Relaxed structures: R-3c Al2O3(0001) on P-3m1 MgO2H2(0001)

3 cells of Al2O3(0001) on 7 of MgO2H2(0001), with [1-100] along [5-4-10]; the film is strained by +0.4% and +0.4% in the plane and −0.1% along its normal. The learned potential PET-MAD placed the film on the substrate, for up to three pairs of terminations. DFT then relaxed up to 6 Å on each side of the interface, with the rest of the substrate held and the rest of the film rigid, and the same atoms of each slab alone.

The interface (48 Al, 56 H, 28 Mg and 128 O atoms), relaxed in r2SCAN+rVV10:
260
Lattice="-1.5599 8.1053 0 -6.2395 -5.4035 0 0 0 48" pbc="T T F"
H -6.228 -1.811 6.693
H -3.109 -1.811 6.693
H -4.668 0.891 6.693
H -1.549 0.891 6.693
H -6.228 3.593 6.693
H -3.109 3.593 6.693
H -1.549 6.295 6.693
O -6.234 -1.805 7.648
O -3.115 -1.805 7.648
O -4.675 0.896 7.648
O -1.555 0.896 7.648
O -6.234 3.598 7.648
O -3.115 3.598 7.648
O -1.555 6.3 7.648
Mg -4.675 -2.706 8.672
Mg -6.235 -0.004 8.672
Mg -3.115 -0.004 8.672
Mg -7.795 2.698 8.672
Mg -4.675 2.698 8.672
Mg -1.555 2.698 8.672
Mg -3.115 5.399 8.672
O -6.233 -3.607 9.718
O -4.673 -0.906 9.718
O -1.553 -0.906 9.718
O -6.233 1.796 9.718
O -3.113 1.796 9.718
O -4.673 4.498 9.718
O -1.553 4.498 9.718
H -6.237 -3.605 10.677
H -4.678 -0.904 10.677
H -1.558 -0.904 10.677
H -6.237 1.798 10.677
H -3.118 1.798 10.677
H -4.678 4.5 10.677
H -1.558 4.5 10.677
H -6.239 -1.801 11.298
H -3.12 -1.801 11.298
H -4.68 0.901 11.298
H -1.56 0.901 11.298
H -6.239 3.602 11.298
H -3.12 3.602 11.298
H -1.56 6.304 11.298
O -6.239 -1.801 12.263
O -3.12 -1.801 12.263
O -4.68 0.901 12.263
O -1.56 0.901 12.263
O -6.239 3.602 12.263
O -3.12 3.602 12.263
O -1.56 6.304 12.263
Mg -4.68 -2.702 13.3
Mg -6.239 0 13.3
Mg -3.12 0 13.3
Mg 0 0 13.3
Mg -4.68 2.702 13.3
Mg -1.56 2.702 13.3
Mg -3.12 5.404 13.3
O -6.239 -3.602 14.338
O -4.68 -0.901 14.338
O -1.56 -0.901 14.338
O -6.239 1.801 14.338
O -3.12 1.801 14.338
O -4.68 4.503 14.338
O -1.56 4.503 14.338
H -6.239 -3.602 15.303
H -4.68 -0.901 15.303
H -1.56 -0.901 15.303
H -6.239 1.801 15.303
H -3.12 1.801 15.303
H -4.68 4.503 15.303
H -1.56 4.503 15.303
H -6.239 -1.801 15.872
H -3.12 -1.801 15.872
H -4.68 0.901 15.872
H -1.56 0.901 15.872
H -6.239 3.602 15.872
H -3.12 3.602 15.872
H -1.56 6.304 15.872
O -6.239 -1.801 16.836
O -3.12 -1.801 16.836
O -4.68 0.901 16.836
O -1.56 0.901 16.836
O -6.239 3.602 16.836
O -3.12 3.602 16.836
O -1.56 6.304 16.836
Mg -4.68 -2.702 17.874
Mg -6.239 0 17.874
Mg -3.12 0 17.874
Mg 0 0 17.874
Mg -4.68 2.702 17.874
Mg -1.56 2.702 17.874
Mg -3.12 5.404 17.874
O -6.239 -3.602 18.912
O -4.68 -0.901 18.912
O -1.56 -0.901 18.912
O -6.239 1.801 18.912
O -3.12 1.801 18.912
O -4.68 4.503 18.912
O -1.56 4.503 18.912
H -6.239 -3.6 19.873
H -4.681 -0.91 19.872
H -1.614 -0.914 19.872
H -6.25 1.807 19.872
H -3.11 1.809 19.872
H -4.642 4.467 19.872
H -1.548 4.559 19.872
H -3.207 -1.858 20.459
H -6.2 -1.768 20.496
H -1.603 0.927 20.496
H -6.237 3.557 20.496
H -3.024 3.564 20.459
H -1.572 6.415 20.459
H -4.679 0.906 20.689
O -3.161 -1.82 21.418
O -3.078 3.585 21.418
O -1.562 6.358 21.418
O -6.193 -1.76 21.457
O -1.613 0.929 21.457
O -6.233 3.55 21.457
O -4.68 0.906 21.653
Mg -4.683 -2.75 22.526
Mg -3.075 -0.085 22.469
Mg -6.341 0.013 22.469
Mg -0.046 0.036 22.526
Mg -1.512 2.732 22.526
Mg -4.624 2.792 22.469
Mg -3.12 5.41 22.483
O -6.24 -3.596 23.463
O -1.562 -0.914 23.486
O -4.662 4.517 23.485
O -1.576 4.521 23.486
O -4.503 -1.012 23.764
O -6.43 1.713 23.765
O -3.107 2.02 23.764
H -6.24 -3.596 24.434
H -1.806 -1.066 24.427
H -5.053 -0.452 24.385
H -3.316 1.264 24.386
H -5.67 1.91 24.386
H -4.408 4.382 24.427
H -1.586 4.809 24.427
Al -4.167 -1.763 25.559
Al -7.25 1.8 25.559
Al -2.623 2.688 25.559
O -4.738 -3.328 26.006
O -2.509 -1.506 25.98
O -0.52 0.375 26.005
O -0.982 2.976 26.006
O -3.673 3.996 25.98
O -1.617 5.639 25.981
O -5.244 -0.489 26.063
O -3.187 1.119 26.063
O -5.608 2.096 26.063
Al -6.776 -0.908 26.925
Al -2.058 0.001 26.925
Al -5.204 3.632 26.925
Al -6.239 -3.594 27.172
Al -4.68 0.909 27.231
Al -3.12 5.412 27.165
O -5.81 -2.015 28.169
O -3.525 -0.273 28.179
O -6.28 0.5 28.179
O -1.583 1.392 28.168
O -4.234 2.499 28.179
O -6.646 3.349 28.169
O -1.98 4.242 28.155
O -4.703 5.009 28.155
O -2.677 6.984 28.155
Al -4.163 -1.798 29.014
Al -7.282 1.815 29.014
Al -2.594 2.709 29.014
Al -6.759 -0.888 29.506
Al -2.084 0.007 29.507
Al -5.196 3.608 29.507
O -4.638 -3.171 30.335
O -2.726 -1.518 30.336
O -5.115 -0.689 30.336
O -0.435 0.212 30.336
O -3.079 1.332 30.335
O -5.846 2.084 30.336
O -1.166 2.985 30.336
O -3.555 3.814 30.336
O -1.519 5.835 30.335
Al -6.239 -3.594 31.172
Al -4.679 0.909 31.172
Al -3.12 5.412 31.172
Al -4.16 -1.793 31.657
Al -7.279 1.809 31.657
Al -2.6 2.71 31.657
O -5.76 -2.215 32.494
O -3.725 -0.195 32.493
O -6.114 0.634 32.494
O -1.434 1.535 32.494
O -4.2 2.288 32.494
O -6.845 3.407 32.493
O -2.165 4.308 32.493
O -4.554 5.137 32.494
O -2.641 6.791 32.494
Al -6.759 -0.892 33.328
Al -2.08 0.008 33.328
Al -5.2 3.611 33.328
Al -6.24 -3.594 33.815
Al -4.68 0.909 33.815
Al -3.12 5.412 33.815
O -4.595 -3.391 34.65
O -2.559 -1.37 34.649
O -3.035 1.112 34.65
O -5.678 2.232 34.649
O -0.999 3.133 34.649
O -1.475 5.615 34.65
O -5.326 -0.618 34.65
O -0.646 0.283 34.65
O -3.766 3.885 34.65
Al -4.16 -1.793 35.486
Al -7.279 1.809 35.486
Al -2.6 2.71 35.486
Al -6.759 -0.892 35.971
Al -2.08 0.008 35.971
Al -5.2 3.611 35.971
O -5.594 -2.068 36.808
O -3.68 -0.414 36.808
O -6.325 0.706 36.807
O -1.645 1.606 36.807
O -4.034 2.435 36.808
O -6.8 3.188 36.808
O -2.121 4.089 36.808
O -4.765 5.209 36.807
O -2.474 6.938 36.808
Al -6.239 -3.594 37.65
Al -4.68 0.909 37.65
Al -3.12 5.412 37.65
Al -4.159 -1.794 38.108
Al -7.279 1.809 38.108
Al -2.599 2.709 38.108
O -4.783 -3.312 38.981
O -2.532 -1.575 38.981
O -5.161 -0.494 38.982
O -0.481 0.407 38.982
O -3.223 1.191 38.981
O -5.652 2.028 38.981
O -0.972 2.928 38.981
O -3.601 4.009 38.982
O -1.664 5.694 38.981
Al -6.759 -0.892 39.981
Al -2.079 0.008 39.981
Al -5.199 3.611 39.981
Al -6.239 -3.594 40.247
Al -4.679 0.909 40.247
Al -3.119 5.412 40.247
O -5.818 -2.071 41.124
O -3.57 -0.217 41.124
O -6.209 0.512 41.122
O -1.529 1.413 41.122
O -4.258 2.432 41.124
O -6.69 3.386 41.124
O -2.01 4.286 41.124
O -4.649 5.015 41.122
O -2.698 6.934 41.124
Al -4.159 -1.792 41.309
Al -7.279 1.81 41.309
Al -2.599 2.711 41.309

The strained slab of R-3c Al2O3(0001) alone (48 Al and 72 O atoms), relaxed in r2SCAN+rVV10:
120
Lattice="-1.5599 8.1053 0 -6.2395 -5.4035 0 0 0 28.8" pbc="T T F"
Al -4.159 -1.791 6.7
Al -7.279 1.811 6.7
Al -2.599 2.711 6.7
O -4.747 -3.369 6.845
O -2.499 -1.512 6.844
O -5.231 -0.493 6.844
O -0.551 0.407 6.844
O -3.188 1.134 6.845
O -5.619 2.09 6.844
O -0.939 2.991 6.844
O -3.671 4.01 6.844
O -1.628 5.637 6.844
Al -6.759 -0.891 7.717
Al -2.079 0.01 7.717
Al -5.199 3.612 7.717
Al -6.239 -3.592 7.983
Al -4.679 0.911 7.983
Al -3.119 5.413 7.983
O -5.787 -2.009 8.988
O -3.534 -0.273 8.988
O -6.276 0.51 8.988
O -1.597 1.411 8.988
O -4.227 2.494 8.988
O -6.653 3.329 8.988
O -1.974 4.23 8.988
O -4.717 5.013 8.988
O -2.667 6.997 8.988
Al -4.159 -1.792 9.865
Al -7.279 1.811 9.865
Al -2.599 2.711 9.865
Al -6.759 -0.891 10.318
Al -2.079 0.009 10.318
Al -5.199 3.612 10.318
O -4.638 -3.17 11.164
O -2.725 -1.517 11.165
O -5.114 -0.688 11.165
O -0.434 0.213 11.165
O -3.078 1.333 11.164
O -5.845 2.085 11.165
O -1.166 2.986 11.165
O -3.554 3.815 11.165
O -1.518 5.836 11.164
Al -6.239 -3.593 12.001
Al -4.679 0.91 12.001
Al -3.119 5.413 12.001
Al -4.159 -1.792 12.486
Al -7.279 1.81 12.486
Al -2.599 2.711 12.486
O -5.76 -2.214 13.323
O -3.724 -0.194 13.322
O -6.113 0.635 13.323
O -1.433 1.536 13.323
O -4.2 2.289 13.323
O -6.844 3.409 13.322
O -2.164 4.309 13.322
O -4.553 5.138 13.323
O -2.64 6.792 13.323
Al -6.759 -0.891 14.158
Al -2.079 0.009 14.158
Al -5.199 3.612 14.158
Al -6.239 -3.593 14.644
Al -4.679 0.91 14.644
Al -3.119 5.413 14.644
O -4.594 -3.389 15.479
O -2.558 -1.369 15.478
O -5.325 -0.617 15.479
O -0.646 0.284 15.479
O -3.034 1.114 15.479
O -5.678 2.234 15.478
O -0.998 3.134 15.478
O -3.765 3.886 15.479
O -1.474 5.617 15.479
Al -4.159 -1.792 16.315
Al -7.279 1.81 16.315
Al -2.599 2.711 16.315
Al -6.759 -0.891 16.8
Al -2.079 0.009 16.8
Al -5.199 3.612 16.8
O -5.593 -2.066 17.637
O -3.68 -0.413 17.637
O -6.324 0.707 17.636
O -1.645 1.607 17.636
O -4.033 2.437 17.637
O -6.8 3.19 17.637
O -2.12 4.09 17.637
O -4.764 5.21 17.636
O -2.473 6.94 17.637
Al -6.239 -3.593 18.479
Al -4.679 0.91 18.479
Al -3.119 5.413 18.479
Al -4.159 -1.792 18.937
Al -7.278 1.81 18.937
Al -2.599 2.71 18.937
O -4.783 -3.31 19.81
O -2.532 -1.574 19.811
O -5.16 -0.493 19.811
O -0.481 0.408 19.811
O -3.223 1.193 19.81
O -5.651 2.029 19.811
O -0.972 2.929 19.811
O -3.6 4.01 19.811
O -1.663 5.696 19.81
Al -6.758 -0.891 20.81
Al -2.079 0.009 20.81
Al -5.199 3.612 20.81
Al -6.238 -3.593 21.076
Al -4.678 0.91 21.076
Al -3.118 5.413 21.076
O -5.817 -2.07 21.953
O -3.57 -0.216 21.953
O -6.208 0.513 21.951
O -1.529 1.414 21.951
O -4.257 2.433 21.953
O -6.689 3.387 21.953
O -2.01 4.287 21.953
O -4.649 5.016 21.951
O -2.697 6.936 21.953
Al -4.158 -1.791 22.137
Al -7.278 1.812 22.137
Al -2.598 2.712 22.137
